Relaxed surfaces of NbHf5C6 (C2/m)

Miller indices refer to the conventional cell with roughly a = 5.7 Å, b = 9.8 Å, c = 5.7 Å, beta = 109.5°. A slab's termination, or an adsorbate's site, needn't be the most stable one. Unless it was free, the lattice is the bulk crystal's, which may come from another functional.

A (131) slab with OH added as an adsorbate (24 C, 1 H, 20 Hf, 4 Nb and 1 O atoms), relaxed in RPBE with the first 24 atoms held:
50
Lattice="7.345 0 0 2.9391 8.814 0 0 0 22.028" pbc="T T F"
C 9.547 6.611 6.233
C 5.1 0.751 6.267
C 0.775 2.19 6.257
C 3.667 3.634 6.263
C 6.608 5.139 6.296
C 5.154 8.119 6.263
Hf 0.013 0.007 6.363
Hf 5.861 2.932 6.362
Hf 1.475 4.394 6.356
Hf 4.411 5.875 6.356
Hf 7.341 7.357 6.358
Nb 2.937 1.468 6.466
C -0.001 -0.001 8.616
Hf 5.154 0.727 8.632
C 2.936 1.468 8.57
Hf 8.068 2.207 8.63
C 5.884 2.962 8.591
Hf 3.676 3.686 8.626
C 8.787 4.417 8.586
Nb 6.615 5.145 8.618
C 4.434 5.868 8.586
Hf 9.548 6.611 8.619
C 7.34 7.318 8.593
Hf 5.137 8.066 8.628
C 6.615 5.144 10.846
C 5.17 0.725 10.929
Hf 2.937 1.456 10.9
C 8.067 2.185 10.94
Hf 5.896 2.959 10.92
Hf 8.782 4.422 10.914
Hf 4.434 5.88 10.919
C 9.55 6.637 10.935
Hf 7.338 7.319 10.934
C 5.124 8.08 10.944
Nb 10.277 8.811 10.909
C 3.679 3.676 10.955
Nb 3.657 3.676 13.062
C 0.01 0.002 13.219
Hf 5.136 0.75 13.166
C 2.941 1.505 13.248
Hf 0.748 2.203 13.165
Hf 2.219 6.602 13.166
Hf 5.14 8.086 13.171
C 5.831 2.933 13.266
C 1.552 4.376 13.252
C 4.375 5.843 13.253
C 7.356 7.37 13.292
Hf 6.591 5.13 13.566
O 6.625 5.106 15.554
H 6.985 5.726 16.197

A (131) slab with OH added as an adsorbate (24 C, 1 H, 20 Hf, 4 Nb and 1 O atoms), relaxed in RPBE with the first 24 atoms held:
50
Lattice="7.345 0 0 2.9391 8.814 0 0 0 22.028" pbc="T T F"
C 9.547 6.611 6.233
C 5.1 0.751 6.267
C 0.775 2.19 6.257
C 3.667 3.634 6.263
C 6.608 5.139 6.296
C 5.154 8.119 6.263
Hf 0.013 0.007 6.363
Hf 5.861 2.932 6.362
Hf 1.475 4.394 6.356
Hf 4.411 5.875 6.356
Hf 7.341 7.357 6.358
Nb 2.937 1.468 6.466
C -0.001 -0.001 8.616
Hf 5.154 0.727 8.632
C 2.936 1.468 8.57
Hf 8.068 2.207 8.63
C 5.884 2.962 8.591
Hf 3.676 3.686 8.626
C 8.787 4.417 8.586
Nb 6.615 5.145 8.618
C 4.434 5.868 8.586
Hf 9.548 6.611 8.619
C 7.34 7.318 8.593
Hf 5.137 8.066 8.628
C 5.147 0.725 10.936
Hf 2.926 1.446 10.915
C 0.733 2.199 10.928
Hf 5.889 2.932 10.879
C 3.675 3.668 10.942
Hf 8.811 4.428 10.901
C 6.624 5.144 10.902
Hf 4.41 5.898 10.917
Hf 7.342 7.347 10.932
C 9.559 6.649 10.955
C 5.11 8.08 10.963
Nb 2.94 8.778 10.965
Nb 3.698 3.684 13.045
C 7.292 0.111 13.091
Hf 0.747 2.227 13.15
Hf 6.622 5.119 13.145
Hf 5.116 0.763 13.166
C 4.441 5.698 13.166
C 2.923 1.475 13.267
C 5.838 2.948 13.251
C 1.523 4.415 13.267
Hf 2.244 6.628 13.314
C 7.342 7.343 13.316
Hf 5.1 8.064 13.315
O 3.67 7.368 15.001
H 4.058 6.576 15.416

A (131) slab (24 C, 20 Hf and 4 Nb atoms), relaxed in RPBE with the first 24 atoms held:
48
Lattice="7.345 0 0 2.9391 8.814 0 0 0 22.028" pbc="T T F"
C 9.547 6.611 6.233
C 5.1 0.751 6.267
C 0.775 2.19 6.257
C 3.667 3.634 6.263
C 6.608 5.139 6.296
C 5.154 8.119 6.263
Hf 0.013 0.007 6.363
Hf 5.861 2.932 6.362
Hf 1.475 4.394 6.356
Hf 4.411 5.875 6.356
Hf 7.341 7.357 6.358
Nb 2.937 1.468 6.466
C -0.001 -0.001 8.616
Hf 5.154 0.727 8.632
C 2.936 1.468 8.57
Hf 8.068 2.207 8.63
C 5.884 2.962 8.591
Hf 3.676 3.686 8.626
C 8.787 4.417 8.586
Nb 6.615 5.145 8.618
C 4.434 5.868 8.586
Hf 9.548 6.611 8.619
C 7.34 7.318 8.593
Hf 5.137 8.066 8.628
C 5.169 0.725 10.938
Hf 2.936 1.455 10.9
C 0.727 2.179 10.934
Hf 5.889 2.935 10.895
Hf 8.801 4.415 10.894
C 6.612 5.142 10.909
Hf 4.414 5.889 10.898
C 9.555 6.638 10.932
Hf 7.347 7.344 10.906
C 5.117 8.087 10.94
Nb 10.28 8.81 10.904
C 3.674 3.674 10.958
Nb 3.673 3.672 13.059
C 0.003 0.002 13.234
Hf 5.138 0.746 13.168
Hf 0.748 2.208 13.162
Hf 6.598 5.135 13.161
Hf 2.209 6.6 13.166
Hf 5.139 8.081 13.169
C 2.945 1.509 13.26
C 5.838 2.952 13.266
C 1.51 4.392 13.258
C 4.397 5.837 13.261
C 7.348 7.344 13.292
